Relaxed point defects in Ba2TiZr2O8 (Cm)

Each is one defect in a periodic cell, named by the atoms that it adds and removes. Nearby atoms may have rearranged, and its site needn't be the most stable one. Unless it was free, the lattice is the bulk crystal's, which may come from another functional.

One interstitial O atom (Ba18O73Ti9Zr18, charge -1, atomic moments summing to 0.9 μB), loosely relaxed in r2SCAN:
118
Lattice="6.262 10.6378 0.0195 -6.262 10.6378 -0.0195 -4.1579 0 12.244" pbc="T T T"
Zr -0.059 4.122 0.002
O -2.121 4.34 0.018
O -4.322 10.604 -0.009
O -0.081 10.705 0.006
O 4.005 10.667 0.021
O -0.006 14.991 0.026
O -4.204 7.545 0.135
Ti -6.176 10.622 0.094
Ti -1.938 10.629 0.093
Ti 2.165 10.598 0.135
O 0.01 3.816 2.038
O -2.143 6.797 2
O 2.084 6.816 2.03
Ba -0.009 8.616 2.036
O 2.037 10.613 2.005
O -6.314 10.659 1.977
O -2.108 10.66 1.975
Ba -4.16 12.632 2.018
O -2.104 14.461 2.033
O 2.082 14.468 2.036
O 0.028 17.44 2.016
Ba 4.202 8.631 2.05
Ba -0.007 12.615 2.072
Ba 4.201 12.605 2.076
Ba -4.166 8.801 2.224
Zr -2.105 6.564 4.045
O -6.327 8.698 4.048
Zr -0.017 4.086 4.081
O -2.103 4.389 4.065
O -4.189 6.262 4.074
O -0.016 6.264 4.054
Zr 2.075 6.571 4.075
O -2.134 8.691 4.05
O 2.024 8.682 4.076
O -0.107 10.646 4.082
O 4.049 10.64 4.098
O -4.326 10.709 4.12
O -6.37 12.609 4.05
O -2.132 12.6 4.056
O 2.027 12.599 4.058
Zr -2.098 14.723 4.075
Zr 2.072 14.718 4.09
O -4.188 15.022 4.064
O -0.013 15.029 4.072
O -2.099 16.904 4.055
Zr -0.007 17.21 4.058
Ti 2.193 10.637 4.174
Ti -6.182 10.671 4.176
Ti -1.947 10.654 4.174
O -2.113 10.628 6.029
O -6.326 10.659 6.045
O 2.04 10.653 6.048
Ba -2.08 1.997 6.146
O -4.177 3.825 6.102
O 0.008 3.83 6.116
O -2.089 6.817 6.09
Ba -4.16 8.67 6.133
Ba 0.019 8.657 6.134
Ba -4.155 12.625 6.128
Ba 0.018 12.625 6.145
O -2.086 14.464 6.11
O -4.172 17.45 6.097
O -0.006 17.465 6.107
Ba -2.08 19.308 6.126
O -4.184 6.263 8.124
O -0.011 6.261 8.136
Zr -6.274 6.572 8.133
Zr -2.096 6.569 8.139
O -6.337 8.703 8.088
O -2.148 8.678 8.107
O 2.046 8.697 8.113
O -4.301 10.639 8.124
O -0.108 10.634 8.142
O -8.481 10.689 8.099
O -6.313 12.606 8.121
O -2.152 12.564 8.064
O 2 12.609 8.142
Zr -4.181 17.21 8.149
Zr -4.187 4.085 8.162
O -2.098 4.38 8.151
Ti -6.148 10.65 8.226
Ti -1.966 10.639 8.249
Zr -6.27 14.72 8.151
Zr -2.095 14.7 8.171
O -4.181 15.029 8.157
O -0.011 15.035 8.16
O -2.097 16.886 8.174
Ti 2.189 10.655 8.252
Ba -8.333 8.746 10.1
O -2.118 10.634 10.099
O 2.061 10.647 10.117
O -6.29 10.65 10.103
O -2.07 14.262 10.145
O -4.173 3.826 10.191
O -2.082 6.813 10.181
O -6.198 6.883 10.153
Ba -4.147 8.654 10.217
Ba 0.009 8.663 10.237
Ba -8.327 12.628 10.237
Ba -4.175 12.585 10.197
Ba 0.046 12.572 10.231
O -6.251 14.471 10.183
O -4.237 17.521 10.165
O -2.09 16.455 11.539
O -4.238 1.954 12.217
O -2.091 4.379 12.238
O -4.202 6.258 12.229
Zr -2.091 6.534 12.229
Zr -6.42 6.599 12.182
O -6.058 8.733 12.205
O -2.159 8.671 12.218
O -2.173 12.519 12.231
O -6.313 12.603 12.208
Zr -2.09 14.548 12.237
Zr -6.225 14.761 12.236
O -6.246 16.905 12.222
Zr -4.027 17.247 12.196
O -4.444 19.387 12.214

One interstitial Ba atom (Ba19O72Ti9Zr18, charge +2), loosely relaxed in r2SCAN:
118
Lattice="6.262 10.6378 0.0195 -6.262 10.6378 -0.0195 -4.1579 0 12.244" pbc="T T T"
Zr -0.059 4.08 0.016
Ti -6.175 10.66 0.034
Ti -1.952 10.66 0.031
Ti 2.183 10.569 0.073
O -6.288 10.623 1.915
O -2.124 10.646 1.916
O 2.05 10.642 1.932
O -0.044 3.814 2.022
O 2.084 6.81 2.009
O -2.067 6.87 1.987
Ba 0.005 8.652 2.032
Ba 4.188 8.653 2.04
Ba -4.147 8.888 2.026
Ba -0.014 12.535 2.028
Ba -4.158 12.66 2.012
O 2.099 13.916 1.977
O -2.042 14.462 1.976
Ba 2.077 16.219 2.004
O -0.031 17.513 1.996
Ba 4.214 12.518 2.059
O -2.199 4.442 4.002
Zr 2.071 6.531 4.047
O -6.386 8.724 4.04
O -2.111 8.717 4.045
O 2.008 8.666 4.035
O -6.37 12.599 4.028
O -2.128 12.599 4.007
Zr -2.064 14.723 3.99
O -4.188 14.992 4.02
O 0.086 15.087 3.99
Zr -0.054 4.084 4.06
O -0.014 6.248 4.065
O -0.103 10.634 4.079
O 4.035 10.621 4.095
O -4.321 10.67 4.053
O -2.104 16.886 4.051
O -4.193 6.526 4.237
Zr -2.06 6.655 4.167
Ti 2.191 10.562 4.212
Ti -6.174 10.666 4.165
Ti -1.949 10.664 4.167
O 1.992 12.523 4.209
Zr -0.062 17.304 4.15
Zr 2.068 14.478 4.29
O -2.126 10.648 6.019
O -6.3 10.651 6.03
O -2.011 14.447 6.018
O -0.06 3.826 6.078
O -2.03 6.826 6.132
Ba -4.155 8.682 6.122
O 2.06 10.58 6.076
Ba -4.167 12.628 6.077
O -4.171 17.465 6.054
O -0.054 17.488 6.127
Ba -2.04 1.919 6.185
O -4.164 3.791 6.182
Ba 0.031 8.666 6.156
Ba -0.01 12.535 6.193
Ba -2.092 19.314 6.152
Zr -2.093 14.711 8.014
O -4.176 15.004 8.044
O -4.179 6.234 8.115
O -0.008 6.242 8.124
Zr -6.268 6.541 8.115
O -6.321 8.693 8.099
O -2.16 8.671 8.101
O 2.046 8.677 8.128
O -8.455 10.641 8.125
O -4.295 10.638 8.115
O -0.128 10.621 8.134
O -6.319 12.597 8.101
O -2.155 12.583 8.068
Zr -6.27 14.711 8.113
O -0.005 15.017 8.128
O -2.096 16.875 8.12
Zr -4.185 17.183 8.074
Zr -4.184 4.073 8.24
O -2.1 4.364 8.188
Zr -2.092 6.546 8.175
Ti -6.154 10.621 8.217
Ti -1.998 10.623 8.223
O 2.03 12.581 8.152
Ti 2.215 10.623 8.258
O -6.189 6.853 10.111
O -2.126 10.597 10.068
O 2.062 10.636 10.124
O -6.287 10.651 10.097
Ba -4.198 12.555 10.096
O -2.072 14.422 10.056
O -4.226 17.461 10.099
O -4.222 3.804 10.222
O -2.079 6.82 10.183
Ba -8.328 8.685 10.162
Ba -4.122 8.683 10.164
Ba -0.006 8.676 10.164
Ba 0.051 12.522 10.155
Ba -8.314 12.626 10.201
O -6.194 14.473 10.155
O -2.166 12.502 11.997
Zr -2.092 14.463 11.981
O -2.088 17.153 11.998
Zr -6.215 6.657 12.092
O -6.27 8.719 12.147
Zr -4.218 17.295 12.076
O -4.286 19.35 12.144
O -4.27 1.958 12.202
O -6.356 4.443 12.233
O -2.09 4.353 12.224
O -4.173 6.244 12.189
Zr -2.087 6.531 12.224
O -2.151 8.662 12.195
O -4.269 10.637 12.194
O -0.125 10.619 12.206
O -8.479 10.66 12.182
O -6.287 12.606 12.169
Zr -6.225 14.72 12.186
O -4.08 15.074 12.231
O -6.267 16.886 12.171

One interstitial Zr atom (Ba18O72Ti9Zr19, charge +4), loosely relaxed in r2SCAN:
118
Lattice="6.262 10.6378 0.0195 -6.262 10.6378 -0.0195 -4.1579 0 12.244" pbc="T T T"
Zr -0.041 4.059 0.027
O -0.028 6.264 0.004
Ti -6.205 10.671 0.04
Ti -1.932 10.668 0.036
Ti 2.193 10.579 0.072
O -6.335 10.646 1.919
O 2.051 10.625 1.937
O -2.094 10.667 1.921
O -0.057 3.809 2.032
O -2.377 6.683 1.998
O 2.086 6.84 2.011
Ba 0.017 8.673 2.034
Ba 4.188 8.664 2.044
Ba -4.16 8.986 2.025
Ba 0.038 12.61 2.02
Ba -4.169 12.658 2.014
O -2.032 14.445 1.968
O 2.08 14.531 2.005
Zr 2.069 16.455 2.008
O 0.258 17.323 2
Ba 4.159 12.595 2.058
O -4.193 6.227 4.024
O -0.03 6.264 4.028
Zr 2.07 6.537 4.035
O -6.35 8.654 3.979
O -2.126 8.657 3.986
O 2.021 8.683 4.038
O -4.344 10.665 4.049
O -6.369 12.589 4.031
O -2.131 12.58 3.999
O 2.027 12.594 4.043
Zr -2.08 14.693 3.981
O -4.19 15.012 4.006
O -2.093 16.893 4.005
Zr -0.041 4.056 4.077
O -2.151 4.403 4.078
O -0.094 10.638 4.057
O 4.051 10.624 4.074
Ti -1.934 10.665 4.147
O 0.034 15.038 4.058
Zr -2.03 6.61 4.208
Ti 2.199 10.581 4.181
Ti -6.205 10.666 4.154
Zr -0.096 17.249 4.184
Zr 2.073 14.558 4.351
O -6.322 10.615 6.014
O -2.109 10.616 5.996
O 2.062 10.638 6.039
O -2.052 14.429 6.005
O -4.176 17.462 6.034
O -0.026 3.816 6.093
O -2.143 6.807 6.134
Ba -4.154 8.723 6.128
Ba -4.171 12.604 6.083
O 0.067 17.458 6.111
Ba -2.1 19.328 6.15
Ba -2.04 1.926 6.19
O -4.168 3.77 6.223
Ba 0.032 8.689 6.158
Ba -0.006 12.548 6.18
O -2.153 12.573 8.049
Zr -2.095 14.726 7.976
O -2.091 16.885 8.043
Zr -4.184 17.192 8.043
O -0.009 6.261 8.128
Zr -6.272 6.553 8.116
O -6.326 8.675 8.102
O -2.149 8.678 8.123
O 2.032 8.677 8.116
O -8.464 10.628 8.143
O -4.302 10.627 8.119
O -0.122 10.628 8.143
O -6.318 12.58 8.111
Zr -6.271 14.72 8.116
O -4.178 15.023 8.058
O -0.008 15.03 8.127
O -2.101 4.386 8.181
O -4.189 6.249 8.196
Zr -2.096 6.556 8.208
Ti -6.158 10.625 8.231
Ti -1.983 10.642 8.238
O 2.029 12.574 8.185
Zr -4.185 4.09 8.27
Ti 2.202 10.638 8.274
O -2.075 14.409 10.017
O -6.317 6.817 10.137
O -6.277 10.618 10.118
O -2.12 10.648 10.105
O 2.045 10.606 10.146
Ba -4.192 12.575 10.104
O -4.114 17.437 10.106
O -4.191 3.802 10.236
O -2.079 6.817 10.21
Ba -8.336 8.716 10.171
Ba -4.118 8.693 10.164
Ba -0.002 8.683 10.164
Ba 0.054 12.545 10.167
Ba -8.319 12.614 10.197
O -6.228 14.464 10.151
Zr -2.086 14.56 11.913
Zr -4.248 17.242 12.037
Zr -6.182 6.614 12.071
O -4.266 1.953 12.21
O -6.308 4.407 12.182
O -2.089 4.374 12.242
Zr -2.084 6.537 12.24
O -6.279 8.661 12.223
O -2.14 8.679 12.195
O -4.257 10.643 12.198
O -0.113 10.621 12.214
O -8.505 10.657 12.194
O -6.291 12.586 12.164
O -2.129 12.594 12.182
Zr -6.24 14.693 12.177
O -4.126 15.03 12.16
O -6.25 16.893 12.212
O -2.087 16.868 12.217
O -4.251 19.28 12.218

One interstitial Ti atom (Ba18O72Ti10Zr18, charge +4), relaxed in r2SCAN:
118
Lattice="6.262 10.6378 0.0195 -6.262 10.6378 -0.0195 -4.1579 0 12.244" pbc="T T T"
Zr -0.038 4.077 0.038
O 2.067 4.403 0.018
O -0.038 6.287 0.039
Zr 2.072 6.558 0.015
O -2.122 8.663 0.015
O 2.033 12.64 0.017
O -2.088 16.918 0.003
O -0.086 19.283 0.015
Ti 2.192 10.608 0.091
Ti -6.202 10.688 0.058
Ti -1.937 10.685 0.059
O 2.069 16.847 0.081
O -6.341 10.672 1.937
O -2.093 10.688 1.939
O -0.057 3.824 2.048
O -2.477 6.646 2.015
O 2.083 6.866 2.029
Ba -4.164 8.989 2.041
O 2.048 10.635 1.958
Ba 0.028 12.642 2.042
Ba -4.17 12.671 2.033
O -2.041 14.463 1.991
O 2.073 14.748 2.027
Ti 2.068 16.535 2.028
O 0.354 17.288 2.02
Ba 0.023 8.699 2.051
Ba 4.181 8.689 2.06
Ba 4.164 12.626 2.075
O -4.195 6.208 3.953
O -0.039 6.287 4.03
O -6.345 8.655 3.977
O -2.125 8.662 3.985
O -6.359 12.602 4.048
O -2.141 12.595 4.022
O 2.031 12.64 4.007
Zr -2.087 14.71 4.01
O -4.192 15.041 4.024
O -2.086 16.916 4.009
Zr -0.038 4.073 4.095
O -2.132 4.403 4.121
Zr 2.069 6.558 4.052
O 2.024 8.707 4.061
O 4.049 10.648 4.085
O -4.342 10.675 4.068
O -0.099 10.66 4.068
O 0.01 15.032 4.107
Zr -2.047 6.61 4.207
Ti 2.196 10.611 4.187
Ti -6.202 10.682 4.166
Ti -1.94 10.681 4.161
Zr -0.08 17.246 4.185
Zr 2.071 14.614 4.337
O -6.325 10.623 6.025
O -2.108 10.627 6.01
O 2.055 10.675 6.044
O -2.078 14.451 6.039
O -0.009 3.832 6.116
O -2.172 6.816 6.137
Ba -4.157 8.747 6.147
Ba -4.172 12.618 6.108
O -4.179 17.475 6.054
O 0.092 17.457 6.116
Ba -2.044 1.952 6.196
O -4.173 3.796 6.218
Ba 0.029 8.707 6.168
Ba -0.01 12.578 6.186
Ba -2.098 19.345 6.159
Zr -2.098 14.745 8.015
O -0.011 6.285 8.149
Zr -6.274 6.575 8.136
O -6.328 8.685 8.123
O -2.149 8.697 8.143
O 2.026 8.695 8.134
O -4.304 10.644 8.142
O -6.32 12.592 8.13
O -2.152 12.592 8.075
Zr -6.273 14.741 8.136
O -4.181 15.047 8.098
O -0.01 15.047 8.146
O -2.091 16.907 8.054
Zr -4.184 17.214 8.068
O -2.102 4.41 8.181
O -4.193 6.272 8.225
Zr -2.099 6.578 8.222
O -8.473 10.645 8.16
O -0.122 10.647 8.164
O 2.024 12.594 8.199
Zr -4.186 4.109 8.274
Ti -6.156 10.646 8.252
Ti -1.978 10.663 8.261
Ti 2.194 10.66 8.291
O -6.279 10.628 10.137
O -2.121 10.677 10.131
Ba -4.188 12.609 10.139
O -2.078 14.439 10.063
O -4.087 17.445 10.143
O -4.172 3.822 10.243
O -6.352 6.813 10.171
O -2.082 6.832 10.227
Ba -8.339 8.736 10.19
Ba -4.124 8.706 10.192
Ba 0.002 8.694 10.193
O 2.039 10.621 10.167
Ba -8.321 12.631 10.213
Ba 0.048 12.584 10.194
O -6.249 14.479 10.169
Zr -2.088 14.615 11.968
Zr -6.2 6.611 12.106
Zr -4.236 17.242 12.076
O -4.258 1.967 12.223
O -6.289 4.402 12.177
O -2.139 8.703 12.209
O -0.114 10.646 12.234
O -8.503 10.67 12.21
O -4.26 10.666 12.218
O -6.297 12.601 12.184
Zr -6.248 14.712 12.198
O -4.149 15.029 12.159

One interstitial Ti atom (Ba18O72Ti10Zr18, charge +3, atomic moments summing to 0.9 μB), loosely relaxed in r2SCAN:
118
Lattice="6.262 10.6378 0.0195 -6.262 10.6378 -0.0195 -4.1579 0 12.244" pbc="T T T"
Zr -0.037 4.083 0.018
O 2.065 4.405 0.012
O -0.036 6.29 0.034
Zr 2.072 6.571 0.012
O -2.124 8.67 0.021
O -2.091 16.918 0.004
O -0.087 19.291 0.015
Ti 2.198 10.628 0.09
Ti -6.2 10.686 0.053
Ti -1.942 10.685 0.062
O -6.336 10.672 1.932
O -2.103 10.686 1.945
O -0.043 3.824 2.038
O -2.449 6.637 2.015
O 2.085 6.864 2.028
Ba -4.173 8.954 2.044
O 2.055 10.632 1.969
Ba -4.17 12.664 2.037
O -2.055 14.461 1.999
O 2.081 14.602 2.027
Ti 2.068 16.529 2.026
O 0.325 17.28 2.019
Ba 0.022 8.695 2.055
Ba 4.186 8.683 2.056
Ba 0.024 12.639 2.051
Ba 4.171 12.63 2.069
O -4.195 6.23 4.032
O -0.038 6.287 4.028
O -6.349 8.663 3.976
O -2.126 8.667 3.982
O -6.357 12.604 4.044
O -2.144 12.596 4.032
O 2.028 12.609 4.043
Zr -2.089 14.713 4.03
O -4.192 15.041 4.03
O -2.089 16.919 4.014
Zr -0.034 4.08 4.086
O -2.125 4.403 4.106
Zr 2.067 6.569 4.052
O 2.024 8.703 4.063
O 4.055 10.649 4.087
O -4.338 10.672 4.065
O -0.102 10.659 4.068
O 0 15.038 4.095
Zr -2.06 6.61 4.2
Ti 2.201 10.627 4.184
Ti -6.198 10.68 4.165
Ti -1.942 10.678 4.16
Zr -0.066 17.248 4.181
Zr 2.068 14.637 4.252
O -6.322 10.628 6.024
O -2.112 10.625 6.012
O -0.003 3.831 6.111
O -2.145 6.83 6.136
Ba -4.158 8.734 6.146
O 2.059 10.663 6.059
Ba -4.166 12.62 6.117
O -2.083 14.458 6.058
O -4.178 17.473 6.06
O 0.059 17.476 6.121
Ba -2.055 1.972 6.186
O -4.175 3.798 6.18
Ba 0.029 8.704 6.156
Ba 0.001 12.602 6.169
Ba -2.096 19.344 6.162
O -0.012 6.278 8.149
Zr -6.275 6.578 8.136
O -6.328 8.695 8.122
O -2.147 8.697 8.142
O 2.026 8.695 8.135
O -4.302 10.646 8.144
O -6.322 12.592 8.128
O -2.15 12.59 8.086
Zr -6.275 14.731 8.136
Zr -2.098 14.734 8.063
O -4.185 15.043 8.109
O -0.011 15.048 8.15
O -2.094 16.904 8.081
Zr -4.183 17.214 8.075
Zr -4.185 4.102 8.223
O -2.1 4.408 8.172
O -4.193 6.273 8.201
Zr -2.101 6.578 8.211
O -8.471 10.65 8.156
O -0.118 10.649 8.159
O 2.023 12.595 8.188
Ti -6.154 10.648 8.254
Ti -1.974 10.661 8.258
Ti 2.198 10.658 8.278
O -6.281 10.63 10.141
O -2.116 10.665 10.126
O -2.08 14.434 10.099
O -4.117 17.459 10.142
O -4.17 3.83 10.223
O -6.319 6.836 10.164
O -2.081 6.833 10.219
Ba -8.34 8.728 10.187
Ba -4.129 8.705 10.194
Ba 0.008 8.697 10.202
O 2.039 10.625 10.161
Ba -8.323 12.63 10.204
Ba -4.176 12.618 10.156
Ba 0.038 12.603 10.201
O -6.252 14.477 10.172
Zr -6.213 6.612 12.109
Zr -2.087 14.637 12.051
Zr -4.224 17.242 12.084
O -4.251 1.97 12.215
O -6.282 4.405 12.183
O -2.144 8.703 12.211
O -0.109 10.648 12.237
O -8.499 10.666 12.211
O -4.264 10.664 12.227
O -6.304 12.602 12.19
O -2.135 12.607 12.232
Zr -6.252 14.716 12.207
O -4.158 15.031 12.176
O -2.089 16.867 12.246

O in place of one Ba atom (Ba17O73Ti9Zr18, charge -2), loosely relaxed in r2SCAN:
117
Lattice="6.262 10.6378 0.0195 -6.262 10.6378 -0.0195 -4.1579 0 12.244" pbc="T T T"
Zr 0.012 4.016 0.014
Zr -2.141 14.686 0.002
O 0.015 19.415 0.022
Ti 2.104 10.645 0.099
Ti -2.062 10.675 0.117
O -5.252 11.014 1.719
O -2.116 10.602 1.942
O -0.14 3.855 2.005
O -2.087 6.788 2.014
O 2.066 6.813 2.028
Ba -0.024 8.666 2.043
Ba 4.132 8.656 2.046
O 1.998 10.64 1.977
Ba -0.047 12.606 2.044
Ba 4.141 12.643 2.042
O -1.96 14.55 2
O 2.046 14.488 2.018
O -0.014 17.48 2.015
Ba -4.131 8.641 2.051
O -6.624 10.656 2.113
Zr 0.027 4.006 4.008
O -4.193 6.266 4.046
O -6.316 8.691 4.046
O -2.143 8.662 4.041
O 1.989 12.607 4.049
Zr -2.145 14.672 3.997
O -2.118 16.915 4.042
O -2.109 4.36 4.07
O -0.013 6.232 4.059
Zr -2.08 6.527 4.067
Zr 2.056 6.568 4.085
O 1.991 8.683 4.055
O -0.144 10.621 4.062
O 3.977 10.631 4.097
O -6.383 12.576 4.098
O -2.064 12.596 4.073
Zr 2.049 14.725 4.072
O -0.03 15.038 4.089
O -4.191 15.053 4.072
Zr -0.038 17.199 4.063
O -4.253 10.584 4.23
Ti 2.149 10.645 4.171
Ti -6.082 10.664 4.192
Ti -2.014 10.656 4.158
O -6.339 10.637 6.043
O -2.095 10.636 6.04
Ba -2.075 2 6.105
O -4.182 3.823 6.095
O 0.004 3.848 6.093
O -2.083 6.807 6.103
Ba -4.148 8.63 6.119
Ba -0.005 8.678 6.125
O 2.01 10.651 6.06
Ba -4.144 12.642 6.081
Ba -0.006 12.636 6.121
O -2.099 14.488 6.089
O -0.014 17.449 6.099
O -4.177 17.482 6.106
Ba -2.077 19.319 6.106
Zr -4.185 4.082 8.149
O -2.096 4.392 8.137
O -4.183 6.262 8.126
O -0.008 6.279 8.149
Zr -6.268 6.566 8.123
O -6.311 8.678 8.088
O -2.14 8.685 8.116
O 2.012 8.71 8.134
O -4.264 10.645 8.067
O -8.477 10.653 8.102
O -6.305 12.611 8.082
O -2.155 12.608 8.1
O 2.021 12.599 8.138
Zr -6.262 14.731 8.109
Zr -2.103 14.725 8.121
O -0.013 15.028 8.139
O -4.183 15.059 8.132
O -2.101 16.917 8.149
Zr -4.189 17.234 8.148
Zr -2.095 6.572 8.156
Ti -6.119 10.649 8.184
Ti -1.996 10.65 8.23
O -0.132 10.652 8.17
Ti 2.206 10.658 8.247
O -6.229 10.646 10.018
O -2.168 10.648 10.088
O 2.092 10.654 10.139
O -4.169 3.817 10.168
O -6.245 6.807 10.157
O -2.082 6.844 10.179
Ba -8.285 8.653 10.154
Ba -4.178 8.69 10.216
Ba 0.006 8.715 10.25
Ba -4.172 12.62 10.203
Ba -0.004 12.618 10.229
Ba -8.275 12.657 10.154
O -6.251 14.488 10.152
O -2.092 14.464 10.167
O -4.181 17.536 10.189
O -8.27 10.642 11.891
O -4.338 1.931 12.133
O -6.275 4.366 12.184
O -2.091 4.413 12.181
O -4.179 6.228 12.216
Zr -6.249 6.545 12.213
Zr -2.105 6.567 12.226
O -6.294 8.658 12.191
O -2.192 8.677 12.216
O -4.295 10.625 12.215
O -0.23 10.63 12.21
Ti -10.129 10.706 12.221
O -6.191 12.617 12.16
O -2.191 12.615 12.216
Zr -2.108 14.728 12.215
O -4.188 15.079 12.172
O -6.271 16.945 12.221
O -2.091 16.913 12.221
Zr -4.186 17.219 12.229

O in place of one Ba atom (Ba17O73Ti9Zr18, charge -4), loosely relaxed in r2SCAN:
117
Lattice="6.262 10.6378 0.0195 -6.262 10.6378 -0.0195 -4.1579 0 12.244" pbc="T T T"
Zr -2.187 14.611 0.02
Zr 0.032 4.06 0.065
Ti 2.023 10.618 0.106
Ti -2.049 10.643 0.168
Ti -5.264 11.667 0.967
O -4.394 12.92 1.668
O -0.373 3.988 2.019
O -2.151 6.78 2.004
O 2.099 6.81 2.002
Ba -4.224 8.587 1.998
Ba -0.026 8.605 2.041
Ba 4.275 8.725 1.958
O -2.049 10.559 1.994
O 1.933 10.622 2.006
Ba -0.047 12.615 2.044
Ba 4.086 12.56 2.034
O 2.082 14.459 2.015
O -1.903 14.586 2.003
O -0.018 17.346 2.053
O -6.27 10.651 2.173
Zr 0.013 3.979 3.99
O -0.026 6.243 4.03
Zr 2.062 6.555 4.048
O -2.159 8.638 4.041
O -6.326 8.655 4.034
O 1.972 8.663 4.045
O 1.986 12.592 4.049
Zr -2.179 14.631 3.982
O -2.132 4.354 4.13
O -4.208 6.242 4.054
Zr -2.101 6.507 4.055
Ti -6.073 10.638 4.128
O -4.248 10.574 4.146
Ti -2.017 10.625 4.137
O -0.146 10.59 4.08
Ti 2.125 10.605 4.124
O 3.963 10.604 4.052
O -6.428 12.576 4.09
O -2.052 12.573 4.066
Zr 2.048 14.703 4.077
O -4.216 15.041 4.058
O -0.041 14.989 4.108
O -2.128 16.87 4.066
Zr -0.059 17.142 4.067
O -6.326 10.62 6.031
O -2.141 10.614 6.022
O 1.991 10.623 6.015
Ba -2.088 1.982 6.078
O -4.207 3.836 6.095
O -0.026 3.846 6.086
O -2.105 6.79 6.094
Ba -4.174 8.615 6.106
Ba -0.014 8.641 6.114
Ba -4.174 12.608 6.076
Ba -0.018 12.618 6.106
O -2.117 14.454 6.076
O -4.191 17.444 6.061
O -0.021 17.433 6.113
Ba -2.081 19.295 6.081
O -8.452 10.632 8.034
O -2.121 4.383 8.141
O -0.027 6.247 8.114
Zr -6.306 6.562 8.135
O -6.339 8.659 8.08
O -2.187 8.672 8.082
O 2.024 8.651 8.087
O -4.316 10.627 8.074
O -0.155 10.622 8.111
O -6.353 12.596 8.069
O -2.179 12.573 8.073
O 2.033 12.613 8.08
Zr -6.289 14.703 8.111
Zr -2.113 14.682 8.114
O -4.202 14.995 8.115
O -0.029 15.012 8.142
O -2.116 16.862 8.112
Zr -4.197 17.195 8.12
Zr -4.207 4.065 8.162
O -4.206 6.26 8.152
Zr -2.109 6.567 8.151
Ti -6.185 10.618 8.165
Ti -2.009 10.62 8.216
Ti 2.197 10.634 8.157
O 2.051 10.646 9.931
O -6.314 10.627 10.016
O -2.179 10.625 10.068
Ba -8.336 12.57 10.134
O -6.309 14.432 10.148
O -2.085 14.404 10.146
O -4.188 17.389 10.128
O -4.185 3.797 10.185
O -6.309 6.827 10.162
O -2.069 6.874 10.156
Ba -4.212 8.673 10.197
Ba -4.201 12.602 10.192
Ba -8.44 8.733 10.281
Ba 0.115 8.755 10.309
Ba 0.043 12.53 10.272
O -6.283 4.367 12.12
O -2.108 4.464 12.113
O -4.203 14.915 12.144
O -4.376 2.002 12.198
O -4.19 6.264 12.212
Zr -6.282 6.514 12.2
Zr -2.079 6.581 12.199
O -6.3 8.648 12.207
O -2.225 8.665 12.207
O -4.274 10.582 12.19
O -0.343 10.621 12.24
O -8.184 10.663 12.193
O -6.125 12.57 12.16
O -2.221 12.592 12.218
Zr -2.121 14.682 12.198
O -2.103 16.849 12.216
O -6.288 16.863 12.195
Zr -4.212 17.146 12.216
O -4.182 19.102 12.237

O in place of one Ba atom (Ba17O73Ti9Zr18, charge -1, atomic moments summing to 0.9 μB), loosely relaxed in r2SCAN:
117
Lattice="6.262 10.6378 0.0195 -6.262 10.6378 -0.0195 -4.1579 0 12.244" pbc="T T T"
Zr 0.018 4.023 0.014
Zr -2.148 14.68 0.008
O -0.046 19.424 0.02
Ti 2.154 10.648 0.085
Ti -2.028 10.672 0.103
O -5.574 11.131 1.669
O -2.125 10.609 1.935
O -0.112 3.813 2.007
O -2.112 6.809 2.009
O 2.053 6.815 2.027
Ba 4.108 8.604 2.037
Ba -4.124 8.695 2.025
Ba -0.026 8.668 2.036
O 2.025 10.642 1.99
Ba -0.041 12.609 2.039
Ba 4.139 12.647 2.041
O -1.969 14.548 2.001
O 2.067 14.464 2.021
O 0.006 17.509 2.011
O -6.622 10.572 2.331
Zr 0.032 4.012 4.013
O -0.016 6.23 4.047
O -4.19 6.259 4.048
O -2.154 8.671 4.039
Zr -2.145 14.679 3.993
O -2.115 16.928 4.031
O -2.103 4.358 4.057
Zr -2.085 6.532 4.055
Zr 2.054 6.56 4.084
O -6.296 8.709 4.075
O 1.984 8.691 4.06
O -0.141 10.626 4.059
Ti 2.149 10.647 4.125
O 3.96 10.634 4.127
O -6.377 12.564 4.13
O -2.068 12.602 4.074
O 1.986 12.596 4.059
Zr 2.056 14.727 4.073
O -0.025 15.044 4.076
O -4.189 15.057 4.079
Zr -0.029 17.197 4.056
O -4.245 10.61 4.203
Ti -2.013 10.664 4.159
Ti -6.052 10.679 4.311
O -2.108 10.642 6.041
Ba -2.069 2.025 6.109
O -4.178 3.822 6.094
O 0.012 3.85 6.1
O -2.08 6.804 6.099
Ba -4.12 8.621 6.134
Ba -0.017 8.672 6.113
O -6.315 10.636 6.139
O 2.007 10.651 6.1
Ba -0.014 12.644 6.112
Ba -4.116 12.668 6.106
O -2.091 14.498 6.094
O -4.179 17.479 6.103
O -0.003 17.453 6.096
Ba -2.064 19.292 6.099
Zr -4.179 4.08 8.15
O -2.09 4.386 8.138
O -4.177 6.257 8.12
Zr -6.258 6.562 8.118
Zr -2.09 6.564 8.147
O -6.29 8.677 8.109
O -2.138 8.685 8.124
O 2.015 8.706 8.128
O -8.493 10.649 8.088
O -4.246 10.646 8.116
Ti 2.203 10.652 8.089
O -6.29 12.61 8.105
O -2.148 12.61 8.114
O 2.023 12.594 8.139
Zr -6.254 14.733 8.117
Zr -2.097 14.738 8.124
O -0.006 15.025 8.138
O -4.177 15.058 8.133
O -2.094 16.922 8.145
Zr -4.183 17.228 8.144
O -0.003 6.281 8.156
Ti -6.096 10.65 8.219
Ti -1.989 10.65 8.236
O -0.134 10.651 8.151
Ba -8.258 8.618 10.113
O -6.251 10.646 10.061
O -2.135 10.648 10.113
O 2.051 10.634 10.114
Ba -8.264 12.674 10.14
O -4.166 3.819 10.17
O -6.238 6.794 10.157
O -2.092 6.84 10.179
Ba -4.165 8.681 10.222
Ba -0.008 8.679 10.212
Ba -4.159 12.634 10.213
Ba -0.008 12.642 10.196
O -6.248 14.496 10.159
O -2.089 14.47 10.175
O -4.171 17.538 10.193
O -8.36 10.609 11.926
Ti -10.192 10.653 11.927
O -4.315 1.925 12.105
O -6.269 4.368 12.197
O -2.091 4.419 12.178
O -4.18 6.233 12.226
Zr -6.253 6.546 12.211
Zr -2.105 6.56 12.221
O -6.311 8.667 12.18
O -2.164 8.69 12.219
O -4.294 10.63 12.22
O -0.171 10.641 12.233
O -6.226 12.607 12.156
O -2.167 12.603 12.214
Zr -2.101 14.731 12.22
O -4.185 15.071 12.189
O -6.272 16.937 12.225
O -2.093 16.908 12.215
Zr -4.189 17.202 12.224
